Relaxed point defects in Y2C3N6 (R-3c)

Each is one defect in a periodic cell, named by the atoms that it adds and removes. Nearby atoms may have rearranged, and its site needn't be the most stable one. Unless it was free, the lattice is the bulk crystal's, which may come from another functional.

Y in place of one N atom (C18N35Y13, charge +2), loosely relaxed in r2SCAN:
66
Lattice="-3.226 -1.8625 -9.9119 -9.6779 -5.5876 0 -9.6779 5.5876 0" pbc="T T T"
Y -12.884 -3.672 -9.812
Y -6.499 -3.692 -9.803
Y -9.661 1.853 -9.765
N -11.808 -5.608 -8.753
N -5.343 -1.765 -8.837
N -11.892 1.877 -8.82
N -14.874 -4.079 -8.674
N -14.797 0.413 -8.664
N -12.251 -1.773 -8.612
N -8.297 0.337 -8.603
N -8.412 -4.102 -8.536
N -18.79 -1.815 -8.548
C -5.238 -1.562 -7.609
C -12.158 1.874 -7.605
C -11.693 -5.796 -7.522
C -15.245 -3.909 -7.511
C -14.823 -0.023 -7.513
C -8.785 -3.934 -7.372
C -18.459 -1.599 -7.38
C -11.92 -1.609 -7.437
C -8.338 -0.075 -7.438
N -15.625 -3.774 -6.354
N -5.139 -1.347 -6.418
N -14.805 -0.448 -6.366
N -12.434 1.854 -6.419
N -11.563 -5.984 -6.327
N -11.608 -1.418 -6.271
N -8.349 -0.477 -6.285
N -9.172 -3.792 -6.222
N -18.149 -1.355 -6.221
Y -16.17 -1.873 -5.095
Y -3.262 -1.864 -5.058
Y -9.71 -1.885 -4.949
Y -12.951 0.016 -4.934
Y -6.486 0.01 -4.878
Y -9.706 -5.532 -4.693
N -14.282 -1.425 -3.673
N -4.522 -0.449 -3.652
N -13.538 1.907 -3.662
N -11.074 3.984 -3.658
N -7.806 -1.443 -3.573
N -17.353 -0.425 -3.585
N -11.041 -0.375 -3.645
N -7.01 1.898 -3.624
N -10.218 -3.56 -3.352
C -14.265 -1.787 -2.508
C -10.696 -0.209 -2.486
C -4.16 -0.206 -2.506
C -13.859 2.096 -2.496
C -7.373 2.093 -2.47
C -10.948 3.852 -2.455
C -7.763 -1.837 -2.415
C -17.218 -0.206 -2.399
C -10.232 -4.19 -2.292
N -3.767 0.007 -1.359
N -14.275 -2.154 -1.331
N -7.766 -2.245 -1.253
N -10.325 -0.065 -1.32
N -14.166 2.316 -1.324
N -7.728 2.328 -1.314
N -17.074 -0.01 -1.175
N -10.85 3.695 -1.223
Y -9.722 -5.477 -0.333
Y -12.944 -3.647 -0.155
Y -9.691 1.845 -0.144
Y -16.077 1.883 -0.052

Y in place of one N atom (C18N35Y13, charge +4), loosely relaxed in r2SCAN:
66
Lattice="-3.226 -1.8625 -9.9119 -9.6779 -5.5876 0 -9.6779 5.5876 0" pbc="T T T"
Y -9.671 1.8 -9.842
Y -6.536 -3.679 -9.749
Y -12.777 -3.56 -9.692
N -11.829 -5.642 -8.795
N -5.317 -1.749 -8.812
N -11.902 1.879 -8.799
N -14.804 -4.175 -8.723
N -18.782 -1.834 -8.665
N -14.785 0.438 -8.673
N -12.168 -1.672 -8.647
N -8.351 0.312 -8.628
N -8.511 -4.103 -8.546
C -11.7 -5.847 -7.567
C -15.176 -3.963 -7.56
C -5.219 -1.557 -7.575
C -12.143 1.867 -7.567
C -18.421 -1.637 -7.51
C -11.833 -1.494 -7.473
C -8.348 -0.064 -7.454
C -14.793 -0.004 -7.522
C -8.858 -3.907 -7.385
N -11.559 -6.07 -6.384
N -15.558 -3.788 -6.412
N -18.086 -1.404 -6.35
N -5.118 -1.363 -6.386
N -14.76 -0.434 -6.377
N -12.398 1.866 -6.386
N -11.52 -1.296 -6.314
N -8.31 -0.438 -6.293
N -9.223 -3.743 -6.221
Y -16.115 -1.888 -5.147
Y -3.264 -1.86 -4.986
Y -9.65 -1.79 -5.018
Y -19.35 -0.064 -4.969
Y -12.946 -0.005 -4.912
Y -6.44 0.032 -4.865
N -14.306 -1.424 -3.679
N -7.027 1.923 -3.669
N -7.813 -1.433 -3.582
N -11.056 -0.556 -3.594
N -17.459 -0.458 -3.626
N -4.533 -0.457 -3.605
N -13.427 1.892 -3.617
N -11.046 4.171 -3.621
N -10.259 -3.847 -3.114
C -14.278 -1.804 -2.521
C -4.187 -0.209 -2.455
C -13.775 2.083 -2.46
C -7.409 2.109 -2.521
C -7.78 -1.809 -2.417
C -10.726 -0.325 -2.441
C -17.331 -0.24 -2.442
C -10.932 3.981 -2.429
C -10.497 -3.838 -1.963
N -7.783 2.334 -1.369
N -14.279 -2.185 -1.348
N -7.794 -2.207 -1.252
N -10.378 -0.122 -1.278
N -3.806 0.005 -1.305
N -14.111 2.308 -1.297
N -17.221 -0.031 -1.212
N -10.82 3.813 -1.2
Y -9.737 1.841 -0.205
Y -16.066 1.875 -0.158
Y -13.013 -3.655 -0.13
Y -9.643 5.529 -0.023

Y in place of one N atom (C18N35Y13, charge -2), loosely relaxed in r2SCAN:
66
Lattice="-3.226 -1.8625 -9.9119 -9.6779 -5.5876 0 -9.6779 5.5876 0" pbc="T T T"
Y -6.406 -3.647 -9.902
Y -9.637 -5.437 -9.822
Y -19.315 -3.7 -9.791
N -5.447 -1.666 -8.913
N -11.725 -5.341 -8.683
N -14.9 -4.027 -8.719
N -8.287 0.39 -8.69
N -11.707 1.717 -8.721
N -12.273 -1.694 -8.557
N -14.803 0.468 -8.622
N -18.786 -1.801 -8.537
N -8.339 -4.109 -8.36
C -5.293 -1.539 -7.685
C -15.252 -3.921 -7.552
C -11.682 -5.664 -7.483
C -8.341 -0.071 -7.531
C -14.837 -0.011 -7.496
C -12.046 1.767 -7.54
C -11.943 -1.689 -7.372
C -18.467 -1.681 -7.348
C -8.732 -3.975 -7.185
N -5.151 -1.408 -6.481
N -15.623 -3.834 -6.383
N -14.828 -0.485 -6.367
N -8.365 -0.517 -6.398
N -12.405 1.792 -6.372
N -11.609 -5.998 -6.309
N -11.645 -1.646 -6.169
N -18.164 -1.537 -6.176
N -9.131 -3.873 -6.031
Y -16.138 -1.951 -5.122
Y -6.57 -0.111 -4.996
Y -12.908 -0.046 -4.978
Y -12.879 3.675 -5.014
Y -9.93 -2.267 -4.431
Y -19.507 -0.14 -4.441
N -14.181 -1.592 -3.784
N -4.605 -0.487 -3.703
N -11.043 -0.284 -3.674
N -13.748 1.778 -3.673
N -7.035 1.818 -3.663
N -7.824 -1.501 -3.59
N -17.157 -0.465 -3.621
N -11.202 3.735 -3.637
N -10.318 -4.07 -2.989
C -14.233 -1.839 -2.59
C -4.198 -0.209 -2.582
C -17.069 -0.154 -2.45
C -10.701 -0.063 -2.519
C -13.97 2.03 -2.496
C -7.382 2.081 -2.514
C -10.644 4.069 -2.508
C -7.645 -1.752 -2.394
C -10.506 -3.212 -1.861
N -3.777 0.048 -1.454
N -14.318 -2.093 -1.391
N -10.34 0.154 -1.368
N -7.715 2.379 -1.37
N -14.193 2.303 -1.311
N -7.504 -1.991 -1.204
N -17 0.123 -1.233
N -10.914 3.654 -1.236
Y -9.817 -5.355 -1.102
Y -12.83 -3.572 -0.322
Y -9.745 -1.868 -0.182
Y -9.71 1.975 -0.138

Y in place of one N atom (C18N35Y13, charge +3, atomic moments summing to 0.6 μB), loosely relaxed in r2SCAN:
66
Lattice="-3.226 -1.8625 -9.9119 -9.6779 -5.5876 0 -9.6779 5.5876 0" pbc="T T T"
Y -6.516 -3.669 -9.777
Y -9.701 1.831 -9.799
Y -12.835 -3.595 -9.718
N -11.814 -5.623 -8.783
N -5.354 -1.752 -8.809
N -11.926 1.912 -8.819
N -14.851 -4.106 -8.674
N -14.812 0.431 -8.651
N -8.48 -4.087 -8.575
N -18.769 -1.813 -8.631
N -12.201 -1.7 -8.618
N -8.363 0.337 -8.593
C -11.69 -5.839 -7.561
C -5.241 -1.562 -7.578
C -12.166 1.89 -7.593
C -15.211 -3.93 -7.506
C -18.404 -1.619 -7.475
C -14.815 -0.011 -7.502
C -8.834 -3.907 -7.411
C -11.868 -1.542 -7.441
C -8.367 -0.066 -7.425
N -11.55 -6.058 -6.374
N -5.133 -1.358 -6.388
N -14.776 -0.444 -6.357
N -12.414 1.859 -6.406
N -15.581 -3.788 -6.348
N -9.203 -3.759 -6.251
N -18.068 -1.392 -6.317
N -11.557 -1.362 -6.277
N -8.337 -0.463 -6.272
Y -16.117 -1.891 -5.099
Y -3.26 -1.862 -5.027
Y -9.685 -1.846 -4.96
Y -19.351 -0.042 -4.926
Y -12.933 0.003 -4.916
Y -6.468 0.007 -4.855
N -14.285 -1.414 -3.653
N -7.813 -1.442 -3.566
N -17.431 -0.471 -3.614
N -11.053 -0.491 -3.592
N -4.52 -0.453 -3.616
N -13.459 1.905 -3.639
N -7.02 1.905 -3.628
N -11.045 4.112 -3.644
N -10.173 -3.714 -3.346
C -14.274 -1.79 -2.492
C -4.166 -0.194 -2.471
C -13.804 2.097 -2.482
C -7.401 2.097 -2.48
C -7.788 -1.82 -2.403
C -10.72 -0.276 -2.437
C -17.272 -0.241 -2.434
C -10.949 3.918 -2.449
C -10.212 -4.196 -2.249
N -14.293 -2.169 -1.319
N -10.364 -0.081 -1.274
N -3.781 0.03 -1.324
N -14.137 2.324 -1.319
N -7.774 2.33 -1.33
N -7.808 -2.22 -1.239
N -17.126 -0.025 -1.213
N -10.862 3.738 -1.221
Y -9.716 -5.508 -0.21
Y -9.727 1.866 -0.16
Y -13.009 -3.636 -0.089
Y -16.081 1.887 -0.134

Y in place of one N atom (C18N35Y13, charge -3, atomic moments summing to 0.7 μB), loosely relaxed in r2SCAN:
66
Lattice="-3.226 -1.8625 -9.9119 -9.6779 -5.5876 0 -9.6779 5.5876 0" pbc="T T T"
Y -19.32 -3.639 -9.888
Y -6.441 -3.624 -9.874
N -11.781 -5.367 -8.857
N -5.593 -1.696 -8.766
N -14.856 -3.994 -8.711
N -12.311 -1.716 -8.664
N -11.696 1.659 -8.703
N -8.323 0.375 -8.614
N -14.813 0.453 -8.63
N -18.781 -1.836 -8.489
N -8.357 -4.176 -8.381
C -11.826 -5.71 -7.652
C -5.388 -1.606 -7.552
C -15.215 -3.909 -7.539
C -11.939 -1.628 -7.498
C -8.384 -0.104 -7.485
C -14.832 -0.002 -7.492
C -12.014 1.738 -7.519
C -18.488 -1.69 -7.294
C -8.721 -4.049 -7.208
N -11.841 -6.041 -6.491
N -15.588 -3.837 -6.374
N -14.812 -0.453 -6.354
N -11.59 -1.512 -6.321
N -5.191 -1.505 -6.348
N -8.408 -0.58 -6.342
N -12.353 1.791 -6.344
N -18.202 -1.527 -6.123
N -9.097 -3.93 -6.04
Y -16.159 -1.881 -5.023
Y -6.5 -0.073 -4.984
Y -12.818 3.705 -4.986
Y -9.749 -2.047 -4.868
Y -12.911 -0.052 -4.948
Y -19.202 -0.043 -4.165
N -14.03 -1.721 -3.82
N -7.802 -1.481 -3.651
N -4.591 -0.491 -3.668
N -10.98 -0.376 -3.722
N -7.036 1.796 -3.656
N -13.614 1.759 -3.644
N -11.125 3.901 -3.609
N -16.982 -0.551 -3.539
N -10.264 -3.651 -2.929
C -14.142 -1.936 -2.62
C -10.642 -0.095 -2.579
C -7.719 -1.837 -2.477
C -4.266 -0.219 -2.515
C -13.892 2.024 -2.481
C -7.384 2.057 -2.509
C -17.469 -0.109 -2.415
C -10.7 4.275 -2.433
C -10.857 -3.272 -1.782
N -14.283 -2.162 -1.421
N -3.932 0.026 -1.361
N -10.27 0.173 -1.444
N -7.722 2.337 -1.362
N -7.675 -2.176 -1.303
N -14.163 2.316 -1.315
N -16.905 0.048 -1.189
N -10.919 3.757 -1.187
Y -9.644 -5.29 -1.012
Y -12.742 -3.574 -0.324
Y -9.739 2.049 -0.203
Y -9.737 -1.78 -0.112
Y -16.116 1.823 -0.017

C in place of one N atom (C19N35Y12, charge -1), loosely relaxed in r2SCAN:
66
Lattice="-3.226 -1.8625 -9.9119 -9.6779 -5.5876 0 -9.6779 5.5876 0" pbc="T T T"
Y -12.94 -3.771 -9.87
Y -16.129 1.857 -9.826
Y -9.674 1.862 -9.808
N -11.532 -5.173 -8.589
N -8.37 -4.19 -8.615
N -18.786 -1.821 -8.583
N -12.351 -1.82 -8.587
N -5.897 -1.849 -8.569
N -14.772 0.414 -8.583
N -8.337 0.442 -8.569
N -11.618 1.421 -8.585
N -14.842 -4.151 -8.548
C -8.717 -3.957 -7.461
C -11.562 -5.593 -7.44
C -15.188 -3.933 -7.398
C -18.4 -1.628 -7.435
C -11.973 -1.634 -7.437
C -5.52 -1.647 -7.423
C -14.793 0.001 -7.43
C -8.343 0.012 -7.422
C -11.97 1.639 -7.433
N -11.555 -6.016 -6.289
N -9.08 -3.76 -6.313
N -18.037 -1.401 -6.288
N -11.612 -1.415 -6.284
N -5.16 -1.412 -6.274
N -14.776 -0.412 -6.276
N -8.311 -0.423 -6.276
N -12.341 1.825 -6.28
N -15.554 -3.748 -6.239
Y -16.123 -1.852 -5.026
Y -9.682 -1.884 -5.034
Y -3.229 -1.85 -5.047
Y -9.702 -5.556 -4.861
Y -12.885 -0.02 -4.871
Y -6.463 -0.001 -4.861
N -10.224 -3.692 -3.737
N -10.959 -0.397 -3.651
N -14.254 -1.435 -3.628
N -7.805 -1.42 -3.613
N -17.437 -0.462 -3.619
N -4.529 -0.463 -3.624
N -13.484 1.892 -3.643
N -7.03 1.907 -3.616
N -11.03 4.121 -3.632
C -10.598 -3.529 -2.542
C -14.251 -1.855 -2.475
C -7.756 -1.825 -2.457
C -17.083 -0.228 -2.47
C -10.608 -0.193 -2.495
C -4.21 -0.246 -2.459
C -13.844 2.069 -2.484
C -7.4 2.094 -2.464
C -11.012 3.714 -2.477
C -10.96 -3.334 -1.336
N -14.294 -2.271 -1.325
N -7.738 -2.219 -1.299
N -3.879 -0.064 -1.296
N -16.705 -0.032 -1.321
N -10.233 -0.008 -1.344
N -14.186 2.278 -1.327
N -7.753 2.316 -1.312
N -11.031 3.301 -1.323
Y -12.876 -3.716 -0.116
Y -9.684 1.847 -0.08
Y -16.122 1.862 -0.092
